Relaxed structures: amorphous In40Sn26Mg24W10 oxide

A learned potential made each cell by melting and quenching, and DFT then relaxed it at 0 K.

A cell of the glass, with its volume free (In16Mg9O65Sn10W4), relaxed in r2SCAN+rVV10:
104
Lattice="11.1437 0 0 0 11.1437 0 0 0 11.1437" pbc="T T T"
In 1.597 4.249 0.149
In 3.046 1.338 0.176
O 5.632 5.81 0.288
O 3.583 3.358 0.36
O 10.291 3.007 0.53
Sn 3.86 6.748 0.717
In 7.967 2.269 0.845
O 10.647 6.421 0.78
W 9.393 7.629 0.919
In 5.424 9.951 0.871
O 1.035 0.636 1.041
O 6.68 0.563 1.258
O 6.145 3.417 1.386
O 8.693 4.428 1.567
Sn 6.916 5.295 1.713
O 4.773 8.147 1.847
Mg 4.325 3.363 2.144
O 1.077 4.17 2.124
O 3.65 5.415 2.233
O 7.889 7.027 2.308
O 9.858 8.51 2.418
O 2.965 1.619 2.489
Sn 10.345 3.562 2.527
W 1.479 0.254 2.822
O 2.473 9.937 2.762
O 8.633 1.959 2.867
O 5.247 10.595 3.097
Sn 7.03 0.564 3.233
O 11.013 10.732 3.248
O 6.029 5.652 3.49
O 0.238 2.126 3.569
Mg 1.976 3.151 3.697
In 4.281 8.809 3.697
O 4.227 3.354 4.071
O 10.099 4.82 4.13
Mg 9.845 1.033 4.223
Sn 4.007 5.409 4.262
Sn 7.509 6.858 4.319
O 8.308 10.686 4.315
In 10.144 9.164 4.436
In 4.149 0.706 4.573
O 2.052 0.634 4.682
O 6.105 1.465 4.721
O 3.344 7.265 4.686
O 2.18 4.735 4.804
O 6.016 8.035 4.879
O 0.645 7.978 5.071
In 0.669 5.944 5.309
O 7.678 5.2 5.45
O 8.916 7.755 5.411
O 4.049 9.858 5.605
Mg 5.478 3.098 5.676
O 10.34 10.888 5.752
O 9.031 2.144 5.9
Sn 9.298 4.097 5.871
O 4.854 5.138 6.142
Mg 0.943 0.285 6.295
In 2.39 8.307 6.287
In 8.408 0.117 6.518
O 4.161 1.785 6.511
O 11.104 4.457 6.569
Sn 5.551 8.788 6.669
O 7.169 9.719 7.05
O 6.519 3.166 7.335
O 1.101 9.698 7.287
O 1.475 1.734 7.402
In 6.707 5.257 7.362
O 1.825 6.51 7.372
Mg 8.698 8.135 7.382
O 4.014 8.168 7.738
O 8.731 4.548 7.847
In 3.583 5.562 7.793
O 6.917 7.31 7.858
W 3.269 1.746 8.058
O 2.776 3.696 8.25
O 9.43 9.802 8.231
In 0.59 3.476 8.265
O 10.533 7.594 8.348
O 7.685 0.769 8.413
Sn 8.136 2.678 8.434
O 3.178 11.136 8.423
W 0.106 9.277 8.76
O 10.089 2.29 8.924
O 5.301 5.371 8.967
Mg 0.981 6.578 9.261
O 4.516 2.047 9.408
Mg 3.337 9.39 9.522
O 0.234 10.878 9.618
O 1.474 8.492 9.705
O 0.16 4.869 9.787
In 6.354 7.261 9.934
In 8.258 10.456 9.856
O 1.511 2.285 10.149
O 7.52 3.408 10.214
In 5.343 3.772 10.357
O 4.451 8.033 10.403
Sn 10.888 1.382 10.634
O 2.513 5.997 10.602
O 6.918 9.189 10.721
Mg 9.522 4.823 10.771
O 9.771 8.841 10.779
O 8.179 6.494 10.952
O 3.776 10.643 11.048
O 9.097 0.668 11.135

A cell of the glass, with its volume free (In16Mg9O62Sn10W3), relaxed in r2SCAN+rVV10:
100
Lattice="10.8091 0 0 0 10.8091 0 0 0 10.8091" pbc="T T T"
O 7.189 6.108 0.029
In 3.598 4.684 0.082
In 1.969 7.691 0.14
Sn 3.308 1.152 0.216
O 8.745 9.017 0.283
O 9.963 0.577 0.425
O 0.06 6.31 0.368
O 3.902 10.127 0.648
Mg 8.411 4.712 0.733
O 0.758 9.091 0.922
Mg 6.946 9.921 0.915
O 9.926 3.361 1.042
O 1.587 1.607 1.23
Mg 5.725 6.838 1.302
O 5.048 4.952 1.448
O 3.594 7.211 1.475
In 10.118 7.869 1.745
O 7.064 0.786 1.945
In 8.76 1.869 1.928
O 4.255 2.113 1.941
Mg 0.634 10.787 1.873
O 2.244 4.477 1.983
O 9.057 5.999 2.15
In 0.156 4.939 2.151
O 7.477 3.662 2.419
O 5.978 9.126 2.516
Mg 2.461 2.627 2.589
In 3.716 9.159 2.577
Sn 5.468 3.544 2.741
O 1.015 6.815 2.764
O 2.001 10.195 3.139
Sn 2.834 6.082 3.187
O 6.513 6.291 3.222
O 9.138 9.054 3.18
O 10.051 0.895 3.268
In 5.962 0.281 3.598
O 10.003 4.021 3.84
Sn 8.242 5.112 3.82
In 7.373 8.102 3.823
O 4.174 4.595 4.081
O 3.826 7.572 4.075
O 5.644 2.246 4.371
O 2.074 2.255 4.406
O 4.337 10.254 4.616
In 10.606 2.276 4.843
O 8.791 6.734 4.82
Sn 9.475 10.245 4.757
O 1.533 5.347 4.854
O 7.508 10.708 4.933
In 2.231 0.108 5.042
Mg 5.47 6.02 5.045
O 6.917 4.582 5.261
O 6.244 8.095 5.536
In 3.64 2.963 5.619
O 0.182 0.289 5.685
O 8.791 2.367 5.944
Sn 4.266 8.573 5.914
Sn 6.857 2.724 6.086
O 8.99 9.015 6.275
O 2.354 9.145 6.296
W 0.961 4.914 6.463
O 4.186 6.632 6.457
O 0.551 3.077 6.628
In 8.939 6.985 6.837
In 7.018 9.732 6.83
O 2.784 1.129 6.873
O 9.917 5.047 6.905
O 5.102 3.051 6.993
O 2.641 4.304 7.158
O 6.766 0.986 7.453
O 1.129 6.343 7.618
O 5.086 9.394 7.602
Mg 9.468 3.119 7.818
O 7.366 3.26 8.059
O 7.169 6.675 8.058
In 1.987 10.06 8.098
In 3.346 6.431 8.244
In 2.149 2.514 8.294
O 9.618 1.238 8.676
O 8.107 9.541 8.697
O 9.64 7.197 8.845
O 0.048 9.667 8.974
W 6.403 1.707 9.142
Sn 6.787 4.949 9.109
O 0.464 3.575 9.177
O 2.953 8.445 9.19
O 4.86 5.467 9.328
Sn 10.696 5.541 9.369
O 1.86 0.772 9.525
O 4.869 0.802 9.502
O 8.868 4.576 9.564
Mg 4.685 9.398 9.581
W 9.466 10.532 9.607
Sn 7.812 7.747 9.751
O 2.176 5.835 9.895
O 3.27 2.897 10.038
O 7.487 0.722 10.155
O 6.282 3.197 10.231
O 6.108 8.512 10.563
Mg 0.26 2.226 10.662

A cell of the glass, with its volume free (In14Mg9O60Sn9W4), relaxed in r2SCAN+rVV10:
96
Lattice="10.6625 0 0 0 10.6625 0 0 0 10.6625" pbc="T T T"
O 2.301 6.512 0.002
Sn 6.227 8.857 0.192
In 8.355 0.989 0.268
W 5.072 2.771 0.317
O 5.542 6.832 0.293
O 9.708 10.065 0.269
O 1.401 1.061 0.54
O 4.337 4.316 0.87
O 7.861 7.925 0.941
O 6.596 1.962 0.951
O 0.054 7.718 1.088
O 2.448 9.384 1.074
Sn 0.825 2.842 1.225
O 6.96 4.913 1.279
O 5.161 10.086 1.382
O 9.516 2.267 1.627
In 8.8 4.34 1.834
In 1.979 7.459 1.809
Sn 9.32 8.901 1.96
O 4.482 1.996 2.142
O 0.206 4.548 2.056
Sn 5.403 5.899 2.136
O 7.952 10.547 2.244
In 2.117 0.257 2.458
Sn 6.027 0.675 2.811
O 3.727 6.978 2.794
O 1.851 2.293 2.951
O 2.434 4.733 3.135
O 6.107 7.475 3.103
O 0.072 10.202 3.06
In 9.135 1.017 3.622
Sn 3.698 3.269 3.619
O 5.35 4.475 3.606
O 9.162 7.951 3.746
O 7.216 2.052 3.762
O 8.919 4.572 3.942
O 1.308 7.512 3.858
Mg 4.513 8.597 3.895
In 0.344 3.935 4.08
O 6.016 9.923 4.246
O 2.932 10.027 4.172
Sn 2.683 6.175 4.526
In 7.326 7.877 4.623
Mg 1.058 9.367 4.627
O 4.375 1.77 4.694
O 10.535 2.062 4.827
In 7.131 3.911 4.771
Mg 10.339 6.919 5.014
O 8.631 0.168 5.539
O 3.322 4.396 5.494
O 0.91 5.378 5.458
O 4.064 7.237 5.535
O 6.729 5.856 5.699
Sn 3.313 0.733 5.982
Mg 6.634 10.425 6.102
O 0.394 8.368 6.225
O 1.409 10.655 6.32
O 8.974 6.79 6.404
Sn 9.959 1.236 6.606
O 5.967 3.487 6.616
In 4.831 5.33 6.59
O 6.857 8.435 6.586
O 8.51 2.84 6.734
O 4.668 10.238 6.685
In 1.845 4.286 7.188
O 2.95 2.256 7.292
Mg 4.744 8.452 7.324
W 7.546 6.656 7.44
O 6.69 1.057 7.645
O 0.349 2.602 7.678
O 2.647 8.194 7.734
W 1.146 9.15 7.678
W 7.052 2.727 7.914
O 5.625 6.708 8.006
O 10.125 10.477 8.026
O 7.733 4.961 8.188
O 3.454 5.157 8.179
O 0.358 5.443 8.19
In 9.788 3.942 8.862
O 8.066 7.527 8.972
O 2.068 10.372 9.009
In 1.915 1.792 9.051
O 0.216 8.358 9.078
Mg 8.963 9.31 9.185
O 8.4 2.437 9.328
O 5.871 3.278 9.385
In 3.975 6.663 9.512
O 4.687 8.801 9.479
O 7.283 10.192 9.821
O 1.064 3.48 10.045
In 0.344 6.399 10.043
O 3.907 1.624 10.207
Mg 3.686 10.218 10.391
O 9.305 5.226 10.525
Mg 7.584 6.221 10.541
Mg 0.886 9.801 10.587

A cell of the glass, with its volume free (In16Mg9O65Sn10W4), relaxed in r2SCAN+rVV10:
104
Lattice="10.95 0 0 0 10.95 0 0 0 10.95" pbc="T T T"
O 0.13 2.242 0.213
O 8.448 3.342 0.223
O 0.004 5.083 0.566
O 8.204 6.469 0.616
O 5.675 3.664 0.735
O 2.753 5.313 0.937
O 6.729 9.069 1.118
O 4.272 10.074 1.169
O 1.659 10.809 1.163
O 5.397 6.35 1.376
Sn 1.152 6.52 1.374
O 2.164 8.184 1.491
In 10.002 3.363 1.615
O 10.106 10.525 1.603
In 3.188 1.087 1.76
O 2.143 2.902 1.864
O 10.583 7.649 2.017
O 5.294 1.047 2.174
W 5.807 10.137 2.231
In 6.407 2.724 2.435
Sn 0.719 9.418 2.463
O 8.482 2.223 2.716
Mg 8.869 6.968 2.74
Sn 2.834 4.407 2.862
W 5.818 5.901 3.025
O 7.224 4.688 3.083
O 4.734 4.217 3.31
O 1.754 6.05 3.293
O 7.257 10.723 3.268
In 9.339 0.352 3.361
O 6.966 7.26 3.483
O 10.004 4.184 3.581
O 5.045 9.395 3.719
O 0.403 1.418 3.757
O 2.305 9.337 3.856
O 3.126 1.214 3.981
O 10.483 9.728 4.055
O 4.572 6.598 4.22
O 1.745 3.745 4.433
Mg 2.78 7.516 4.441
Mg 0.194 5.537 4.536
O 6.546 2.371 4.619
Sn 8.477 3.244 4.585
O 9.539 6.786 4.6
W 1.521 1.994 5.014
Sn 3.522 10.406 5.036
O 8.868 1.316 5.273
Mg 7.055 0.313 5.368
In 6.007 7.95 5.352
Mg 10.23 8.471 5.418
O 1.12 7.31 5.483
O 7.485 9.313 5.718
O 5.109 0.319 6.006
In 5.019 2.505 6.002
O 4.036 8.587 6.011
O 2.051 0.355 6.148
O 8.158 4.348 6.184
O 0.311 2.291 6.331
O 2.993 2.746 6.318
Mg 8.995 6.128 6.352
O 0.204 5.163 6.512
O 7.117 6.861 6.84
O 5.223 4.439 6.859
O 9.83 9.862 7.028
In 9.791 0.94 7.171
W 0.98 6.851 7.295
O 10.172 7.512 7.258
O 2.826 6.278 7.372
O 7.479 0.286 7.616
In 3.225 4.306 7.688
Sn 7.971 9.187 7.665
Sn 6.875 5.053 7.846
O 1.653 8.468 7.882
In 10.586 4.024 8.144
In 3.853 8.27 8.071
In 2.428 1.167 8.185
O 4.501 1.924 8.186
O 9.235 2.531 8.29
In 5.518 0.068 8.429
O 8.837 5.335 8.545
Mg 0.133 9.485 8.485
O 6.055 8.948 8.551
O 1.54 3.28 8.68
O 0.553 0.487 8.754
O 3.52 10.306 8.865
O 0.528 6.036 9.016
O 6.723 3.435 9.111
O 8.618 8.307 9.358
O 6.148 6.002 9.619
O 3.809 4.311 9.678
Sn 8.066 1.94 9.795
O 9.057 0.258 9.993
O 3.828 7.697 10.027
Sn 4.987 2.688 10.063
In 9.687 6.554 10.071
O 6.258 1.064 10.226
O 0.566 9.256 10.347
In 6.806 7.854 10.384
O 3.269 1.768 10.646
Mg 4.294 5.921 10.663
Sn 10.885 0.246 10.816
In 1.879 3.493 10.761
In 2.726 9.35 10.755
Mg 7.178 4.798 10.918
